Relaxed point defects in ZrSn2O6 (Pbcn)

Each is one defect in a periodic cell, named by the atoms that it adds and removes. Nearby atoms may have rearranged, and its site needn't be the most stable one. Unless it was free, the lattice is the bulk crystal's, which may come from another functional.

Sn in place of one O atom (O95Sn33Zr16, charge +3, atomic moments summing to 0.8 μB), loosely relaxed in r2SCAN:
144
Lattice="0 -11.4677 0 0 -5.7338 10.4882 -14.4812 0 0" pbc="T T T"
O -1.318 -9.218 0.349
O -5.884 -6.354 0.331
O -1.359 -3.47 0.296
O -5.908 -0.595 0.307
O -6.146 -9.23 0.429
O -1.085 -6.364 0.417
O -10.745 -6.323 0.449
O -10.932 -3.504 0.443
O -6.122 -3.531 0.38
O -1.086 -0.633 0.45
O -10.977 -9.224 0.503
O -10.773 -0.639 0.504
Sn -4.806 -10.514 1.244
Sn -2.421 -7.653 1.244
Sn -4.779 -4.805 1.213
Zr -7.151 -1.932 1.245
Sn -2.483 -1.914 1.187
Sn -9.634 -10.5 1.347
Zr -0.024 -10.442 1.343
Sn -12.072 -7.577 1.301
Zr -7.244 -7.566 1.287
Zr -0.011 -4.696 1.266
Sn -12.073 -1.989 1.264
Sn -9.628 -4.763 1.365
O -3.725 -12.094 2.132
O -3.524 -9.219 2.138
O -3.673 -6.345 2.138
O -3.568 -3.475 2.116
O -8.419 -12.02 2.192
O -8.364 -9.181 2.217
O -13.371 -6.313 2.226
O -13.309 -12.134 2.339
O -13.196 -9.109 2.251
O -8.528 -6.276 2.303
O -13.097 -3.48 2.28
O -8.371 -3.432 2.284
O -5.865 -5.157 2.923
O -1.364 -2.333 2.852
O -5.892 -10.854 2.967
O -6.127 -7.979 3.009
O -1.333 -8.019 2.967
O -10.908 -7.854 3.024
O -1.122 -5.106 2.999
O -1.156 -10.927 3.061
O -10.723 -5.041 3.106
O -6.153 -2.263 3.052
O -10.96 -2.08 3.132
Sn -4.782 -6.712 3.837
Sn -2.476 -3.841 3.823
Sn -9.243 -12.565 3.916
Sn -4.819 -12.429 3.856
Sn -11.956 -11.794 3.888
Zr -7.201 -9.567 3.911
Sn -2.46 -9.562 3.868
Zr -0.069 -6.684 3.908
Sn -12.051 -9.188 4.011
Sn -9.63 -6.619 4.017
Zr -7.151 -3.97 3.953
Sn -12.055 -3.847 4.017
Zr -0.378 -12.583 4.082
O -3.523 -13.725 4.738
O -13.027 -13.496 4.806
O -3.72 -10.87 4.764
O -8.625 -10.833 4.83
O -8.347 -7.965 4.826
O -3.544 -8.004 4.764
O -3.683 -5.146 4.76
O -8.254 -13.848 4.948
O -13.575 -10.9 4.866
O -13.439 -5.021 4.853
O -13.171 -7.848 4.978
O -8.546 -5.12 4.959
O -1.229 -3.296 5.446
O -5.913 -6.321 5.524
O -10.796 -12.109 5.648
O -5.932 -12.071 5.562
O -1.334 -9.18 5.559
O -6.145 -9.208 5.655
O -10.79 -6.283 5.709
O -1.149 -6.293 5.656
O -10.972 -3.451 5.725
O -6.075 -3.49 5.665
O -1.26 -12.033 5.76
O -10.939 -9.113 5.78
Sn -2.514 -13.419 6.519
Sn -4.823 -10.515 6.473
Zr -7.239 -7.551 6.544
Sn -2.445 -7.648 6.472
Sn -4.793 -4.817 6.474
Sn -9.669 -10.48 6.588
Zr -0.051 -10.391 6.622
Zr -0.069 -4.694 6.582
Sn -12.039 -13.409 6.722
Zr -7.146 -13.336 6.652
Sn -12.03 -7.55 6.707
Sn -9.673 -4.748 6.655
O -3.503 -15.014 7.374
O -13.392 -12.085 7.442
O -3.747 -12.102 7.391
O -8.346 -9.215 7.427
O -3.538 -9.232 7.366
O -3.713 -6.369 7.377
O -8.321 -14.957 7.488
O -13.16 -14.946 7.535
O -8.598 -12.08 7.46
O -13.139 -9.179 7.521
O -13.406 -6.301 7.489
O -8.594 -6.343 7.534
O -1.337 -13.8 8.18
O -5.935 -10.932 8.172
O -1.327 -8.037 8.166
O -5.914 -5.174 8.171
O -6.08 -13.782 8.323
O -10.78 -10.907 8.282
O -1.121 -10.882 8.306
O -6.141 -8.004 8.263
O -10.804 -5.165 8.342
O -1.133 -5.146 8.305
O -10.919 -13.775 8.374
O -10.959 -8.003 8.392
Sn -2.447 -15.321 9.135
Sn -4.789 -12.442 9.123
Zr -7.235 -9.643 9.12
Sn -2.457 -9.573 9.081
Sn -4.814 -6.703 9.085
Zr -7.214 -15.406 9.196
Zr -0.034 -12.524 9.161
Sn -9.644 -12.44 9.223
Sn -12.042 -9.627 9.208
Zr -0.045 -6.773 9.183
Sn -12.063 -15.353 9.272
Sn -9.664 -6.72 9.252
O -3.709 -16.62 10.017
O -3.512 -13.743 10.012
O -3.698 -10.88 9.991
O -3.554 -8.009 9.97
O -13.382 -16.628 10.144
O -8.603 -16.609 10.127
O -13.143 -13.747 10.101
O -8.333 -13.734 10.064
O -13.364 -10.893 10.07
O -8.556 -10.881 10.13
O -13.192 -8.073 10.118
O -8.341 -8.019 10.074

Sn in place of one O atom (O95Sn33Zr16, charge +1, atomic moments summing to 0.8 μB), loosely relaxed in r2SCAN:
144
Lattice="0 -11.4677 0 0 -5.7338 10.4882 -14.4812 0 0" pbc="T T T"
O -5.871 -6.361 0.331
O -6.095 -3.546 0.349
O -1.372 -3.475 0.296
O -5.887 -0.593 0.297
O -10.977 -9.165 0.447
O -6.14 -9.23 0.415
O -1.322 -9.23 0.354
O -1.128 -6.379 0.414
O -10.973 -3.53 0.439
O -1.079 -0.647 0.45
O -10.75 -6.315 0.454
O -10.79 -0.689 0.495
Sn -4.812 -10.514 1.24
Sn -2.437 -7.67 1.25
Sn -4.777 -4.814 1.212
Zr -7.14 -1.936 1.225
Sn -2.479 -1.918 1.191
Sn -12.077 -7.579 1.289
Zr -7.245 -7.561 1.308
Zr -0.05 -4.721 1.268
Sn -12.114 -2.017 1.278
Sn -9.679 -10.478 1.409
Zr -0.003 -10.445 1.356
Sn -9.646 -4.75 1.369
O -3.718 -12.095 2.127
O -8.167 -11.93 2.147
O -3.522 -9.229 2.138
O -3.674 -6.35 2.145
O -3.552 -3.491 2.111
O -13.215 -9.091 2.221
O -8.305 -9.126 2.229
O -13.388 -6.326 2.21
O -8.52 -6.25 2.304
O -13.225 -3.508 2.268
O -8.37 -3.415 2.258
O -13.283 -12.108 2.367
O -5.861 -5.139 2.933
O -1.379 -2.318 2.873
O -5.822 -10.808 3.006
O -6.098 -7.954 3.012
O -1.339 -8.03 2.967
O -10.912 -7.834 3.011
O -1.137 -5.138 3.015
O -11.093 -2.287 3.036
O -6.1 -2.282 3.023
O -1.152 -10.917 3.054
O -10.748 -5.078 3.089
Sn -9.194 -12.462 3.797
Sn -2.468 -3.847 3.827
Sn -4.809 -12.429 3.855
Zr -7.189 -9.557 3.918
Sn -2.459 -9.569 3.872
Sn -4.782 -6.693 3.854
Zr -0.04 -6.729 3.902
Zr -7.165 -3.93 3.947
Sn -11.805 -11.895 3.953
Sn -11.982 -9.265 3.966
Sn -9.633 -6.614 4.01
Sn -12.078 -3.858 3.982
Zr -0.319 -12.566 4.064
O -3.534 -13.743 4.744
O -13.038 -13.535 4.832
O -3.692 -10.884 4.782
O -3.538 -8.001 4.762
O -8.323 -7.924 4.826
O -13.432 -5.057 4.841
O -3.682 -5.142 4.776
O -8.2 -13.766 4.882
O -13.568 -10.957 4.875
O -8.54 -10.774 4.919
O -13.14 -7.907 4.937
O -8.566 -5.085 4.943
O -5.912 -6.314 5.544
O -1.246 -3.34 5.469
O -5.908 -12.073 5.568
O -1.334 -9.189 5.565
O -1.135 -6.324 5.649
O -1.256 -12.06 5.741
O -6.115 -9.18 5.666
O -10.794 -6.278 5.703
O -10.993 -3.452 5.723
O -6.083 -3.488 5.665
O -10.893 -9.077 5.782
O -10.939 -12.011 5.881
Sn -2.514 -13.425 6.512
Sn -4.82 -10.515 6.472
Sn -2.444 -7.653 6.471
Sn -4.809 -4.804 6.485
Zr -7.182 -13.319 6.626
Sn -9.683 -10.481 6.61
Zr -0.031 -10.427 6.593
Zr -7.246 -7.549 6.559
Sn -9.693 -4.738 6.643
Zr -0.06 -4.722 6.564
Sn -12.07 -13.424 6.749
Sn -12.023 -7.577 6.68
O -3.512 -15.01 7.382
O -3.741 -12.105 7.393
O -8.344 -9.203 7.435
O -3.542 -9.227 7.366
O -3.711 -6.364 7.372
O -13.176 -14.971 7.543
O -8.337 -14.944 7.471
O -13.438 -12.109 7.465
O -8.584 -12.063 7.502
O -13.137 -9.201 7.505
O -13.409 -6.332 7.469
O -8.603 -6.326 7.538
O -1.353 -13.798 8.184
O -5.927 -10.924 8.172
O -1.341 -8.022 8.176
O -5.919 -5.164 8.186
O -6.094 -13.774 8.303
O -10.748 -10.865 8.349
O -1.138 -10.876 8.292
O -6.136 -8 8.269
O -10.824 -5.16 8.329
O -1.134 -5.145 8.291
O -10.927 -13.772 8.386
O -10.974 -7.991 8.392
Sn -2.443 -15.322 9.136
Sn -4.798 -12.453 9.116
Zr -7.243 -9.651 9.12
Sn -2.462 -9.575 9.078
Sn -4.809 -6.701 9.08
Zr -7.247 -15.394 9.203
Zr -0.06 -12.517 9.166
Sn -9.654 -12.433 9.236
Sn -12.062 -9.62 9.208
Zr -0.045 -6.767 9.179
Sn -12.067 -15.344 9.275
Sn -9.682 -6.701 9.267
O -3.697 -16.623 10.016
O -3.523 -13.755 10.013
O -3.696 -10.889 9.985
O -3.552 -8.007 9.97
O -13.388 -16.628 10.134
O -8.653 -16.564 10.129
O -13.169 -13.734 10.087
O -8.322 -13.711 10.063
O -13.395 -10.889 10.066
O -13.214 -8.073 10.108
O -8.339 -8.011 10.059
O -8.547 -10.877 10.154

Sn in place of one O atom (O95Sn33Zr16, charge +5, atomic moments summing to 0.7 μB), loosely relaxed in r2SCAN:
144
Lattice="0 -11.4677 0 0 -5.7338 10.4882 -14.4812 0 0" pbc="T T T"
O -1.316 -9.203 0.336
O -5.913 -6.35 0.333
O -1.389 -3.461 0.262
O -5.91 -0.584 0.325
O -6.15 -9.219 0.424
O -1.097 -6.356 0.428
O -10.761 -6.282 0.44
O -6.153 -3.499 0.413
O -10.982 -9.194 0.509
O -10.937 -3.479 0.455
O -10.805 -0.597 0.517
O -1.101 -0.617 0.502
Sn -4.815 -10.5 1.245
Sn -4.837 -4.812 1.233
Sn -2.536 -1.92 1.167
Sn -9.654 -10.465 1.336
Zr -7.255 -7.577 1.298
Sn -2.443 -7.648 1.254
Sn -12.065 -7.539 1.295
Zr -0.049 -4.657 1.291
Sn -12.064 -1.976 1.281
Zr -7.195 -1.877 1.271
Zr -0.056 -10.41 1.369
Sn -9.615 -4.739 1.352
O -3.695 -12.068 2.149
O -3.507 -9.233 2.145
O -3.614 -3.477 2.115
O -8.545 -12.015 2.225
O -8.378 -9.19 2.225
O -13.379 -6.317 2.234
O -3.689 -6.343 2.162
O -13.094 -9.185 2.336
O -8.514 -6.247 2.294
O -13.085 -3.473 2.319
O -8.38 -3.408 2.274
O -13.397 -12.184 2.4
O -1.335 -2.52 2.725
O -1.28 -8.094 2.926
O -5.907 -10.857 2.963
O -6.133 -7.988 3.017
O -10.859 -7.753 2.987
O -5.885 -5.155 2.961
O -1.145 -5.177 3.001
O -10.686 -4.994 3.115
O -6.156 -2.239 3.051
O -1.062 -10.961 3.184
O -10.731 -10.719 3.179
O -11.033 -1.972 3.215
Sn -2.517 -3.914 3.799
Sn -4.818 -12.416 3.855
Zr -7.204 -9.562 3.925
Sn -2.449 -9.575 3.881
Sn -4.806 -6.721 3.862
Zr -0.063 -6.732 3.91
Zr -7.172 -3.918 3.94
Zr -0.536 -12.79 4.024
Sn -9.321 -12.474 3.986
Sn -12.199 -11.899 4.024
Sn -11.872 -9.114 3.974
Sn -9.58 -6.562 4.025
Sn -12.054 -3.892 4.038
O -3.373 -13.63 4.654
O -3.712 -10.863 4.776
O -8.363 -7.96 4.832
O -3.507 -7.992 4.753
O -3.707 -5.15 4.786
O -8.296 -13.807 4.928
O -13.179 -13.503 4.894
O -8.56 -10.855 4.925
O -13.44 -5.051 4.871
O -13.148 -7.915 4.965
O -8.541 -5.082 4.989
O -1.21 -3.266 5.382
O -10.866 -12.083 5.619
O -5.903 -12.083 5.57
O -1.287 -9.183 5.551
O -5.913 -6.329 5.555
O -6.148 -9.197 5.659
O -10.801 -6.283 5.702
O -1.145 -6.293 5.656
O -6.073 -3.459 5.65
O -11.02 -3.431 5.748
O -1.14 -11.998 5.755
O -10.954 -9.16 5.762
Sn -2.488 -13.381 6.516
Sn -4.838 -10.512 6.475
Sn -2.454 -7.63 6.477
Sn -4.82 -4.798 6.488
Zr -7.17 -13.326 6.633
Sn -9.653 -10.47 6.63
Zr -7.255 -7.544 6.561
Zr -0.082 -4.698 6.591
Sn -12.052 -7.545 6.709
Sn -9.692 -4.74 6.673
Sn -12.066 -13.406 6.785
Zr -0.18 -10.353 6.804
O -3.484 -14.995 7.338
O -3.535 -9.229 7.348
O -3.728 -12.082 7.398
O -13.423 -12.028 7.418
O -3.716 -6.35 7.389
O -8.344 -14.941 7.486
O -8.638 -12.096 7.462
O -13.142 -9.196 7.513
O -8.355 -9.195 7.455
O -13.43 -6.305 7.512
O -8.615 -6.332 7.542
O -13.191 -14.937 7.582
O -1.302 -8.096 8.142
O -1.324 -13.787 8.168
O -5.941 -10.918 8.176
O -5.932 -5.147 8.176
O -6.102 -13.765 8.312
O -10.806 -10.909 8.281
O -6.148 -7.99 8.27
O -1.146 -5.153 8.317
O -10.948 -13.769 8.413
O -1.189 -10.89 8.368
O -10.974 -8.007 8.384
O -10.828 -5.168 8.353
Sn -2.464 -15.307 9.125
Sn -4.81 -12.439 9.121
Sn -2.54 -9.556 9.101
Sn -4.848 -6.671 9.084
Zr -7.241 -15.38 9.199
Zr -0.036 -12.55 9.221
Sn -9.65 -12.431 9.233
Sn -12.052 -9.627 9.223
Zr -7.225 -9.618 9.15
Zr -0.075 -6.774 9.215
Sn -12.077 -15.374 9.306
Sn -9.68 -6.72 9.262
O -3.717 -16.607 10.016
O -3.516 -13.731 10.009
O -3.74 -10.876 10.013
O -3.587 -7.983 9.956
O -8.608 -16.614 10.134
O -13.17 -13.772 10.148
O -8.355 -13.731 10.079
O -13.399 -10.886 10.081
O -8.568 -10.865 10.115
O -13.206 -8.071 10.146
O -8.359 -8.002 10.091
O -13.403 -16.634 10.202
